Relaxed crystal structures

Rb3VF5 (P4/mmm), relaxed in r2SCAN+U:
{"group": "P4/mmm", "cell": {"a": 4.147, "c": 9.713}, "sites": [["V", "1a", 0, 0, 0], ["F", "2f", 0, 0.5, 0], ["F", "2g", 0, 0, 0.2155], ["Rb", "2h", 0.5, 0.5, 0.2107], ["Rb", "1b", 0, 0, 0.5], ["F", "1d", 0.5, 0.5, 0.5]]}

Rb7V2F11 (I4/mmm), relaxed in r2SCAN+U:
{"group": "I4/mmm", "cell": {"a": 4.129, "c": 44.574}, "sites": [["V", "4e", 0, 0, 0.0475], ["F", "2a", 0, 0, 0], ["Rb", "2b", 0, 0, 0.5], ["F", "8g", 0, 0.5, 0.0473], ["F", "4e", 0, 0, 0.0943], ["Rb", "4e", 0, 0, 0.4068], ["Rb", "4e", 0, 0, 0.1566], ["F", "4e", 0, 0, 0.3435], ["F", "4e", 0, 0, 0.2188], ["Rb", "4e", 0, 0, 0.2812]]}

Cs2VF4 (I4/mmm), relaxed in r2SCAN+U:
{"group": "I4/mmm", "cell": {"a": 4.27, "c": 14.744}, "sites": [["V", "2a", 0, 0, 0], ["Cs", "4e", 0, 0, 0.3512], ["F", "4c", 0, 0.5, 0], ["F", "4e", 0, 0, 0.1412]]}

Rb7V2F11 (I4/mmm), relaxed in r2SCAN:
{"group": "I4/mmm", "cell": {"a": 4.122, "c": 44.546}, "sites": [["V", "4e", 0, 0, 0.0474], ["F", "2a", 0, 0, 0], ["Rb", "2b", 0, 0, 0.5], ["F", "8g", 0, 0.5, 0.0472], ["F", "4e", 0, 0, 0.0941], ["Rb", "4e", 0, 0, 0.4069], ["Rb", "4e", 0, 0, 0.1564], ["F", "4e", 0, 0, 0.3436], ["F", "4e", 0, 0, 0.2188], ["Rb", "4e", 0, 0, 0.2812]]}
